Relaxed structures: Zn0.4375Cd0.5625Se/Zn0.0625Cd0.25Mg0.6875Se on InP(001)

Each layer is strained to the substrate's lattice, and an alloy is one quasirandom cell.

Bulk Zn0.0625Cd0.25Mg0.6875Se, strained in its (001) plane (4 Cd, 11 Mg, 16 Se and 1 Zn atoms), relaxed in r2SCAN+rVV10:
32
Lattice="8.3226 0 0 0 8.3226 0 0 0 12.129" pbc="T T T"
Cd 0.008 0.027 0.771
Zn 4.179 0.021 0.777
Mg 4.156 4.159 0.765
Mg 8.308 4.156 0.77
Se 2.197 0.002 2.259
Se 6.143 0.005 2.27
Se 2.07 4.158 2.252
Se 6.235 4.156 2.263
Mg 2.088 2.084 3.757
Mg 6.234 2.084 3.759
Mg 2.085 6.236 3.751
Mg 6.234 6.237 3.756
Se 8.32 2.133 5.241
Se 8.321 6.191 5.245
Se 4.164 2.143 5.254
Se 4.159 6.177 5.255
Cd 8.312 0.002 6.8
Mg 4.168 4.16 6.822
Mg 8.313 4.161 6.827
Cd 4.171 8.322 6.781
Se 2.091 4.098 8.31
Se 2.087 0.034 8.384
Se 6.235 0 8.42
Se 6.229 4.162 8.355
Mg 2.091 2.08 9.891
Mg 6.193 2.085 9.885
Cd 2.13 6.211 9.903
Mg 6.238 6.238 9.879
Se 8.306 2.145 11.33
Se 4.147 2.025 11.446
Se 8.283 6.194 11.388
Se 4.237 6.309 11.494

A superlattice of the two layers (19 Cd, 17 Mg, 48 Se and 12 Zn atoms), relaxed in r2SCAN:
96
Lattice="8.3226 0 0 0 8.3226 0 0 0 35.9936" pbc="T T T"
Zn 0.028 0.021 0.624
Cd 4.132 0.016 0.64
Zn 0.026 4.139 0.624
Cd 4.127 4.144 0.706
Se 6.358 8.321 2.037
Se 1.963 0.093 2.135
Se 6.376 4.164 2.083
Se 1.936 4.056 2.184
Zn 2.003 2.051 3.624
Cd 6.296 2.061 3.668
Cd 2.019 6.256 3.657
Cd 6.315 6.264 3.67
Se 4.024 2.074 5.028
Se 0.122 1.957 5.202
Se 4.163 6.238 5.185
Se 0.008 6.359 5.354
Cd 4.106 0.048 6.738
Cd 0.036 4.111 6.714
Cd 4.097 4.103 6.729
Zn 0.036 0.042 6.754
Se 6.352 0.123 8.159
Se 1.952 0.002 8.293
Se 6.244 4.042 8.26
Se 2.05 4.161 8.394
Zn 2.011 2.056 9.682
Zn 6.319 2.056 9.674
Zn 2.003 6.267 9.689
Cd 6.319 6.271 9.675
Se 4.164 2.042 10.884
Se 4.046 6.262 11.014
Se 0.003 2.077 11.144
Se 0.119 6.241 11.271
Cd 4.108 4.104 12.509
Zn 0.035 0.037 12.571
Cd 4.11 0.041 12.574
Zn 0.036 4.119 12.583
Se 6.318 4.155 13.948
Se 6.342 0.007 13.958
Se 1.966 0.12 14.098
Se 1.995 4.025 14.093
Cd 2.076 6.239 15.546
Zn 2.058 2.063 15.594
Cd 6.234 2.078 15.578
Cd 6.245 6.246 15.554
Se 4.043 2.014 17.081
Se 0.093 2.143 17.057
Se 8.321 6.189 17.15
Se 4.157 6.316 17.175
Cd 0.012 0.035 18.631
Zn 4.128 0.025 18.581
Mg 0.016 4.142 18.624
Mg 4.134 4.145 18.551
Se 6.218 4.146 20.038
Se 2.198 0.008 20.118
Se 6.107 0.02 20.064
Se 2.096 4.16 20.09
Mg 6.217 6.229 21.534
Mg 2.104 2.1 21.591
Mg 6.218 2.098 21.56
Mg 2.101 6.229 21.582
Se 8.311 2.141 23.033
Se 8.307 6.189 23.03
Se 4.175 2.155 23.073
Se 4.174 6.177 23.069
Cd 4.181 0.004 24.592
Cd 8.311 0.004 24.591
Mg 4.18 4.165 24.636
Mg 8.309 4.163 24.623
Se 2.093 4.097 26.099
Se 2.088 0.048 26.185
Se 6.244 0.006 26.232
Se 6.236 4.165 26.152
Mg 2.117 2.093 27.699
Mg 6.216 2.101 27.687
Cd 2.132 6.213 27.695
Mg 6.219 6.231 27.674
Se 0.002 2.155 29.115
Se 8.273 6.178 29.161
Se 4.173 2.041 29.253
Se 4.234 6.295 29.3
Cd 0.003 0.018 30.658
Zn 4.189 0.02 30.702
Mg 4.181 4.157 30.734
Mg 8.319 4.154 30.688
Se 6.167 0 32.192
Se 2.063 4.166 32.169
Se 6.276 4.168 32.207
Se 2.182 8.322 32.153
Mg 2.057 2.083 33.641
Mg 6.283 2.084 33.674
Mg 2.058 6.242 33.657
Mg 6.288 6.243 33.705
Se 4.158 2.101 35.049
Se 4.151 6.222 35.085
Se 0.02 2.074 35.215
Se 0.036 6.249 35.255
